Relaxed structures from a DFT study of the aqueous cleavage of the Si-O bond of SiF3-OGe(OH)3 (a cluster model of SiGe's oxide) by water (helped by H3PO4); 3 further explicit waters

They can include metastable forms and fragments. Learned potentials proposed many of the starting structures.

The reactants' complex (3 F, 1 Ge, 14 H, 12 O, 1 P and 1 Si atoms, singlet), relaxed in B3LYP-D4 in a continuum of water:
32
pbc="F F F"
O 3.653 1.663 -1.132
Ge 1.99 1.2 -0.755
O 1.086 2.609 -0.237
O 1.176 0.342 -2.066
O 2.239 0.056 0.59
Si 2.02 -0.204 2.133
F 3.359 0.145 2.927
F 0.913 0.696 2.827
F 1.754 -1.727 2.48
O 1.721 -2.2 -2.063
O -2.151 -2.847 1.198
P -1.149 -2.074 0.204
O -0.589 -0.836 1.033
O -2.046 -1.588 -0.912
O 0.021 -2.938 -0.145
O -1.626 2.368 -0.293
O -1.42 0.505 -2.091
O -2.389 0.955 1.897
H 3.711 2.265 -1.893
H 0.099 2.502 -0.25
H 1.415 -0.646 -2.108
H 1.082 -2.524 -1.369
H 1.466 -2.651 -2.882
H -1.703 -3.285 1.942
H -1.278 -0.197 1.363
H -1.713 -0.39 -1.599
H -1.979 1.961 0.537
H -2.14 3.175 -0.452
H -1.595 1.261 -1.439
H -0.409 0.452 -2.152
H -3.308 0.644 1.925
H -2.207 1.309 2.782

The products' complex (3 F, 1 Ge, 14 H, 12 O, 1 P and 1 Si atoms, singlet), relaxed in B3LYP-D4 in a continuum of water:
32
pbc="F F F"
O -0.878 -2.598 -1.539
Ge 0.409 -2.043 -0.427
O 1.619 -3.293 -0.095
O -0.481 -1.77 1.082
O 1.243 -0.615 -1.038
Si 3.54 0.551 0.095
F 2.882 1.601 -0.902
F 4.935 1.238 0.483
F 4.015 -0.726 -0.727
O -2.625 -0.479 -1.756
O 0.328 0.519 2.115
P -0.519 1.746 1.86
O -2.007 1.501 1.785
O -0.17 2.761 3.04
O -0.017 2.531 0.579
O -2.834 -0.649 0.825
O -0.556 1.315 -1.7
O 2.771 0.245 1.441
H -0.527 -2.97 -2.365
H 2.289 -3.368 -0.795
H -0.141 -0.948 1.546
H -3.37 -0.537 -2.374
H -0.262 2.099 -0.295
H -2.09 -1.302 -1.868
H -2.53 0.28 1.227
H 0.617 0.099 -1.324
H -2.899 -0.531 -0.18
H -2.014 -1.229 0.944
H -1.388 0.792 -1.803
H -0.438 1.817 -2.521
H -0.684 3.587 3.035
H 1.783 0.376 1.65

An intermediate (3 F, 1 Ge, 14 H, 12 O, 1 P and 1 Si atoms, singlet), relaxed in B3LYP-D4 in a continuum of water:
32
pbc="F F F"
O 3.042 -0.326 2.66
Ge 2.132 0.149 1.222
O 1.887 1.922 1.169
O 0.561 -0.668 1.377
O 3.004 -0.388 -0.207
Si 2.555 -0.434 -1.807
F 1.143 0.527 -1.458
F 3.04 0.765 -2.803
F 3.907 -1.342 -2.227
O -0.306 -2.26 -0.53
O -0.381 3.036 0.477
P -1.615 2.132 0.154
O -1.595 1.049 1.31
O -1.313 1.362 -1.2
O -2.877 2.883 0.036
O -3.597 -0.636 1.33
O -2.526 -1.258 -1.166
O 1.501 -1.639 -2.321
H 3.992 -0.132 2.593
H 2.192 2.36 1.983
H -0.191 -0.028 1.43
H 0.022 -1.71 0.253
H -3.018 -1.148 -0.321
H 0.486 2.581 0.729
H -2.388 0.421 1.341
H -0.389 1.009 -1.301
H -3.57 -1.289 2.048
H -4.476 -0.226 1.383
H -1.242 -1.867 -0.805
H -2.265 -0.345 -1.401
H 0.345 -2.068 -1.283
H 1.94 -2.432 -2.666

An intermediate (3 F, 1 Ge, 14 H, 12 O, 1 P and 1 Si atoms, singlet), relaxed in B3LYP-D4 in a continuum of water:
32
pbc="F F F"
O 0.725 -2.164 3.265
Ge 0.412 -1.314 1.733
O 1.461 0.131 1.653
O 1.099 -2.396 0.489
O -1.29 -0.972 1.634
Si -2.292 -0.476 0.328
F -3.264 0.244 -0.905
F -3.682 -0.79 1.205
F -2.316 -1.954 -0.453
O 0.078 2.4 1.17
O 0.173 -0.233 -2.882
P -0.361 0.8 -1.82
O -1.607 1.46 -2.523
O -0.829 0.038 -0.58
O 0.677 1.837 -1.489
O 2.762 0.673 -0.505
O -2.313 1.286 1.131
O 2.222 -1.515 -1.778
H 0.183 -1.822 3.994
H 0.941 0.977 1.644
H 0.713 -3.288 0.507
H 0.351 2.444 0.224
H 0.236 3.275 1.556
H 0.967 -0.762 -2.57
H -2.449 1.117 -2.134
H 2.823 -2.138 -2.216
H 2.353 0.41 0.398
H 2.022 1.236 -0.934
H -2.943 1.899 0.719
H -1.428 1.763 1.176
H 1.826 -1.979 -0.992
H 2.749 -0.187 -1.046

An intermediate (3 F, 1 Ge, 14 H, 12 O, 1 P and 1 Si atoms, singlet), relaxed in B3LYP-D4 in a continuum of water:
32
pbc="F F F"
O 1.746 1.273 0.846
Ge 1.45 0.247 2.301
O 0.775 1.158 3.653
O 2.953 -0.392 2.96
O 0.433 -1.044 1.669
Si -1.074 -0.969 0.99
F -2.414 -1.53 1.726
F -0.867 -2.493 0.281
F -1.38 0.557 1.744
O 0.198 -3.113 -2.143
O -0.361 2.115 -0.552
P -1.214 1.059 -1.342
O -1.203 -0.28 -0.536
O -2.659 1.638 -1.354
O -0.745 0.816 -2.735
O 2.899 -0.158 -1.272
O 1.15 -0.893 -2.993
O -3.543 2.097 1.026
H 2.486 0.344 -0.532
H 3.326 -0.921 -0.852
H 3.49 -0.858 2.297
H -3.065 1.842 -0.436
H -0.224 -2.918 -1.278
H 0.463 1.804 -0.075
H -0.15 1.402 3.476
H 1.857 -0.611 -2.301
H 2.317 2.039 1.028
H -4.399 1.678 1.208
H -0.514 -3.454 -2.707
H 0.761 -1.792 -2.681
H -2.883 1.564 1.515
H 0.393 -0.207 -2.932

An intermediate (3 F, 1 Ge, 14 H, 12 O, 1 P and 1 Si atoms, singlet), relaxed in B3LYP-D4 in a continuum of water:
32
pbc="F F F"
O -0.559 -3.495 -1.152
Ge -0.437 -1.878 -0.459
O -0.823 -1.918 1.264
O -1.563 -0.923 -1.429
O 1.201 -1.153 -0.617
Si 2.54 -1.555 0.26
F 2.588 -1.4 1.874
F 2.138 -3.174 0.37
F 3.957 -1.88 -0.443
O -0.344 0.648 2.148
O 1.136 1.155 -2.211
P 0.404 2.074 -1.131
O 1.104 1.921 0.203
O 0.589 3.533 -1.728
O -1.077 1.791 -1.141
O 3.023 0.251 0.135
O -2.476 1.502 0.96
O -3.843 -0.52 0.163
H 0.074 -4.116 -0.753
H -0.655 -1.034 1.677
H -1.394 0.052 -1.374
H 0.269 1.114 1.523
H -0.068 0.888 3.046
H 1.257 0.237 -1.872
H 2.283 0.962 0.224
H 1.501 3.873 -1.706
H -1.754 1.158 1.584
H 3.812 0.551 0.616
H -1.945 1.713 0.102
H -3.083 0.71 0.708
H -4.652 -0.279 -0.316
H -3.201 -0.808 -0.526

An intermediate (3 F, 1 Ge, 14 H, 12 O, 1 P and 1 Si atoms, singlet), relaxed in B3LYP-D4 in a continuum of water:
32
pbc="F F F"
O -0.887 -2.403 0.531
Ge -0.454 -1.723 -1.025
O -1.574 -0.503 -1.646
O -0.405 -3.113 -2.103
O 1.177 -0.907 -0.934
Si 2.665 -1.303 0.062
F 4.019 -1.714 0.944
F 2.115 -2.83 0.12
F 3.558 -0.842 -1.209
O -0.352 -0.429 2.343
O 1.265 1.417 -1.776
P 0.49 2.348 -0.87
O 1.166 2.364 0.57
O 0.597 3.857 -1.351
O -0.985 2.042 -0.764
O 2.179 -0.141 1.161
O -2.113 1.197 1.347
O -3.75 -0.373 0.137
H -0.768 -1.752 1.267
H -1.345 0.425 -1.377
H -0.334 -2.862 -3.039
H 0.565 -0.256 2.034
H -0.303 -0.567 3.301
H 1.209 0.076 -1.362
H 1.551 1.488 0.828
H 1.504 4.179 -1.499
H -1.429 0.594 1.795
H 2.806 -0.012 1.893
H -1.634 1.613 0.533
H -2.83 0.586 0.939
H -4.538 0.07 -0.214
H -3.163 -0.526 -0.637
